Relaxed structures: Ca2Zn2As3

One point defect at a time was put into Ca2Zn2As3: Ca vacancy (10-fold site); As-on-Ca antisite (10-fold site); Ca vacancy (6-fold site). The perfect cell has 28 atoms. Its lattice was held, and the atoms relaxed.

A neutral Ca vacancy (10-fold site) in Ca2Zn2As3 (P-1), 28-atom cell, relaxed in r2SCAN:
27
Lattice="-7.79 2.0876 -0.0209 -0.0006 8.3482 0.0002 -0.9836 2.0869 -9.3459" pbc="T T T"
As -3.046 6.275 -9.007
As -3.022 10.425 -8.97
Zn -8.374 4.185 -7.913
Ca -5.747 10.427 -7.856
Ca -5.741 6.269 -7.835
Zn -8.463 8.347 -7.824
Zn -2.84 4.245 -7.514
Zn -2.854 8.284 -7.51
As -8.374 6.24 -6.501
As -8.384 10.465 -6.521
As -4.769 4.142 -5.832
As -4.772 8.384 -5.828
Ca -2.35 2.087 -5.149
Ca -6.471 10.424 -4.252
Ca -6.396 6.267 -4.243
As -4.05 4.139 -3.541
As -4.046 8.373 -3.537
As -0.376 6.256 -2.916
As -0.382 2.091 -2.847
Zn -5.903 4.167 -1.789
Zn -5.936 8.353 -1.794
Ca -2.998 6.271 -1.644
Ca -3.004 2.073 -1.524
Zn -0.335 4.211 -1.446
Zn -0.341 8.311 -1.438
As -5.709 2.089 -0.383
As -5.738 6.255 -0.371

A neutral Ca vacancy (10-fold site) in Ca2Zn2As3 (P-1), 28-atom cell, relaxed in PBEsol:
27
Lattice="-7.6977 2.0748 0.0055 -0.0005 8.2973 0.0008 -0.9407 2.0735 -9.2339" pbc="T T T"
As -2.989 6.234 -8.923
As -2.957 10.362 -8.86
Zn -8.248 4.158 -7.748
Ca -5.65 6.23 -7.719
Zn -8.347 8.295 -7.692
Ca -5.651 10.361 -7.732
Zn -2.801 4.225 -7.425
Zn -2.812 8.225 -7.42
As -8.264 10.385 -6.366
As -8.255 6.211 -6.349
As -4.727 4.122 -5.768
As -4.729 8.319 -5.763
Ca -2.36 2.073 -5.112
Ca -6.308 10.371 -4.151
Ca -6.245 6.222 -4.142
As -3.943 4.143 -3.471
As -3.955 8.302 -3.467
As -0.373 2.078 -2.854
As -0.383 6.227 -2.948
Zn -5.859 8.302 -1.757
Zn -5.805 4.136 -1.743
Ca -2.96 6.238 -1.593
Ca -2.973 2.056 -1.511
Zn -0.331 4.193 -1.474
Zn -0.332 8.26 -1.449
As -5.643 2.068 -0.338
As -5.673 6.218 -0.332

A neutral Ca vacancy (10-fold site) in Ca2Zn2As3 (P-1), 28-atom cell, relaxed in r2SCAN+D3(BJ)-ATM:
27
Lattice="-7.7435 2.0779 -0.0131 -0.0004 8.3101 0.0003 -0.9685 2.0773 -9.2937" pbc="T T T"
As -3.024 6.245 -8.966
As -2.998 10.377 -8.923
Zn -8.32 4.165 -7.851
Ca -5.701 6.24 -7.781
Zn -8.409 8.307 -7.768
Ca -5.704 10.379 -7.8
Zn -2.823 4.226 -7.474
Zn -2.834 8.243 -7.469
As -8.33 10.411 -6.46
As -8.322 6.214 -6.441
As -4.742 4.127 -5.8
As -4.743 8.34 -5.796
Ca -2.341 2.077 -5.12
Ca -6.34 6.238 -4.209
Ca -6.411 10.381 -4.218
As -4.004 4.131 -3.514
As -4.008 8.328 -3.511
As -0.377 6.23 -2.922
As -0.375 2.081 -2.841
Zn -5.856 4.148 -1.77
Zn -5.899 8.315 -1.778
Ca -2.98 6.244 -1.627
Ca -2.987 2.063 -1.519
Zn -0.333 4.195 -1.451
Zn -0.337 8.272 -1.438
As -5.673 2.077 -0.367
As -5.703 6.227 -0.355

A neutral As-on-Ca antisite (10-fold site) in Ca2Zn2As3 (P-1), 28-atom cell, relaxed in r2SCAN:
28
Lattice="-7.79 2.0876 -0.0209 -0.0006 8.3482 0.0002 -0.9836 2.0869 -9.3459" pbc="T T T"
As -3.113 6.27 -9.057
As -3.094 10.434 -8.984
Zn -8.538 8.327 -7.974
Zn -8.557 4.224 -7.937
Ca -5.788 6.258 -7.813
Ca -5.799 10.419 -7.798
Zn -2.981 4.265 -7.529
Zn -2.993 8.279 -7.545
As -0.683 4.222 -6.417
As -0.716 8.239 -6.392
As -4.876 4.149 -5.868
As -4.883 8.37 -5.861
Ca -2.475 2.112 -5.165
As -1.542 6.324 -4.847
Ca -6.285 6.251 -4.25
Ca -6.345 10.446 -4.251
As -3.919 8.34 -3.586
As -4.039 4.158 -3.543
As -0.393 2.086 -2.935
As -8.054 8.365 -2.774
Zn -5.895 4.147 -1.813
Zn -5.675 8.365 -1.816
Ca -3.029 6.248 -1.718
Ca -3.07 2.086 -1.593
Zn -0.361 4.063 -1.449
Zn -0.385 8.458 -1.426
As -5.796 2.062 -0.353
As -5.766 6.263 -0.415

A neutral As-on-Ca antisite (10-fold site) in Ca2Zn2As3 (P-1), 28-atom cell, relaxed in PBEsol:
28
Lattice="-7.6977 2.0748 0.0055 -0.0005 8.2973 0.0008 -0.9407 2.0735 -9.2339" pbc="T T T"
As -3.067 6.221 -8.95
As -3.031 10.376 -8.865
Zn -8.396 4.182 -7.778
Zn -8.417 8.292 -7.84
Ca -5.712 6.222 -7.707
Ca -5.718 10.36 -7.691
Zn -2.956 8.23 -7.461
Zn -2.947 4.234 -7.441
As -0.672 4.229 -6.307
As -0.707 8.189 -6.287
As -4.841 4.132 -5.79
As -4.838 8.315 -5.779
Ca -2.45 2.105 -5.149
As -1.663 6.264 -4.742
Ca -6.249 10.379 -4.15
Ca -6.189 6.215 -4.149
As -3.764 8.258 -3.561
As -3.904 4.154 -3.508
As -0.37 2.069 -2.934
As -7.941 8.302 -2.726
Zn -5.773 4.131 -1.784
Zn -5.526 8.305 -1.782
Ca -3.007 2.069 -1.572
Ca -2.972 6.211 -1.628
Zn -0.36 4.039 -1.446
Zn -0.372 8.399 -1.416
As -5.712 2.052 -0.353
As -5.691 6.229 -0.393

A neutral As-on-Ca antisite (10-fold site) in Ca2Zn2As3 (P-1), 28-atom cell, relaxed in r2SCAN+D3(BJ)-ATM:
28
Lattice="-7.7435 2.0779 -0.0131 -0.0004 8.3101 0.0003 -0.9685 2.0773 -9.2937" pbc="T T T"
As -3.09 6.239 -9.008
As -3.07 10.388 -8.934
Zn -8.492 4.193 -7.876
Zn -8.478 8.296 -7.92
Ca -5.748 6.23 -7.763
Ca -5.76 10.373 -7.749
Zn -2.958 4.244 -7.489
Zn -2.972 8.242 -7.505
As -0.673 4.21 -6.371
As -0.706 8.21 -6.351
As -4.847 4.132 -5.833
As -4.854 8.329 -5.824
Ca -2.459 2.104 -5.142
As -1.553 6.284 -4.819
Ca -6.243 6.222 -4.215
Ca -6.302 10.397 -4.216
As -3.876 8.298 -3.565
As -3.998 4.143 -3.521
As -0.388 2.075 -2.93
As -8.003 8.322 -2.755
Zn -5.851 4.13 -1.798
Zn -5.629 8.325 -1.8
Ca -3.006 6.221 -1.695
Ca -3.048 2.076 -1.584
Zn -0.359 4.044 -1.445
Zn -0.382 8.418 -1.421
As -5.726 6.235 -0.404
As -5.758 2.055 -0.346

A neutral Ca vacancy (6-fold site) in Ca2Zn2As3 (P-1), 28-atom cell, relaxed in r2SCAN:
27
Lattice="-7.79 2.0876 -0.0209 -0.0006 8.3482 0.0002 -0.9836 2.0869 -9.3459" pbc="T T T"
As -3.068 6.277 -8.993
As -3.042 10.442 -8.971
Zn -8.452 8.335 -7.975
Zn -8.46 4.193 -7.932
Ca -5.747 6.28 -7.855
Ca -5.765 10.41 -7.887
Zn -2.819 4.2 -7.61
Zn -2.881 8.337 -7.629
As -8.349 6.274 -6.467
As -8.395 10.426 -6.51
As -4.737 4.144 -5.856
As -4.752 8.387 -5.841
Ca -2.364 2.091 -5.148
Ca -2.335 6.257 -5.018
Ca -6.372 6.266 -4.181
Ca -6.418 10.424 -4.211
As -4.035 4.207 -3.528
As -3.975 8.307 -3.533
As -0.395 2.087 -2.849
As -0.343 6.247 -2.839
Zn -5.91 4.187 -1.756
Zn -5.871 8.331 -1.788
Ca -3.025 2.102 -1.508
Zn -0.474 8.295 -1.488
Zn -0.39 4.21 -1.421
As -5.746 2.089 -0.382
As -5.703 6.254 -0.405

A neutral Ca vacancy (6-fold site) in Ca2Zn2As3 (P-1), 28-atom cell, relaxed in PBEsol:
27
Lattice="-7.6977 2.0748 0.0055 -0.0005 8.2973 0.0008 -0.9407 2.0735 -9.2339" pbc="T T T"
As -3.02 6.255 -8.907
As -3.005 10.364 -8.882
Zn -8.346 4.163 -7.798
Zn -8.319 8.282 -7.847
Ca -5.675 10.355 -7.753
Ca -5.655 6.23 -7.725
Zn -2.788 4.174 -7.532
Zn -2.842 8.288 -7.525
As -8.266 10.36 -6.379
As -8.229 6.232 -6.345
As -4.686 4.119 -5.772
As -4.701 8.33 -5.756
Ca -2.354 2.079 -5.105
Ca -2.325 6.216 -5.019
Ca -6.257 6.23 -4.083
Ca -6.293 10.361 -4.103
As -3.932 4.209 -3.444
As -3.877 8.231 -3.448
As -0.387 2.078 -2.841
As -0.352 6.208 -2.832
Zn -5.813 4.162 -1.717
Zn -5.784 8.281 -1.749
Ca -2.985 2.087 -1.49
Zn -0.447 8.251 -1.477
Zn -0.36 4.179 -1.414
As -5.596 6.217 -0.371
As -5.677 2.074 -0.35

A neutral Ca vacancy (6-fold site) in Ca2Zn2As3 (P-1), 28-atom cell, relaxed in r2SCAN+D3(BJ)-ATM:
27
Lattice="-7.7435 2.0779 -0.0131 -0.0004 8.3101 0.0003 -0.9685 2.0773 -9.2937" pbc="T T T"
As -3.048 6.255 -8.956
As -3.027 10.39 -8.931
Zn -8.407 4.172 -7.878
Zn -8.393 8.296 -7.922
Ca -5.705 6.248 -7.799
Ca -5.723 10.365 -7.829
Zn -2.806 4.183 -7.573
Zn -2.864 8.301 -7.586
As -8.339 10.378 -6.458
As -8.297 6.244 -6.419
As -4.709 4.126 -5.817
As -4.723 8.345 -5.802
Ca -2.35 2.083 -5.118
Ca -2.322 6.228 -5
Ca -6.369 10.376 -4.177
Ca -6.326 6.237 -4.15
As -3.992 4.195 -3.494
As -3.937 8.264 -3.498
As -0.387 2.077 -2.841
As -0.342 6.218 -2.832
Zn -5.828 8.292 -1.77
Zn -5.863 4.169 -1.74
Ca -3.006 2.091 -1.502
Zn -0.467 8.258 -1.483
Zn -0.383 4.19 -1.419
As -5.71 2.079 -0.368
As -5.655 6.225 -0.391
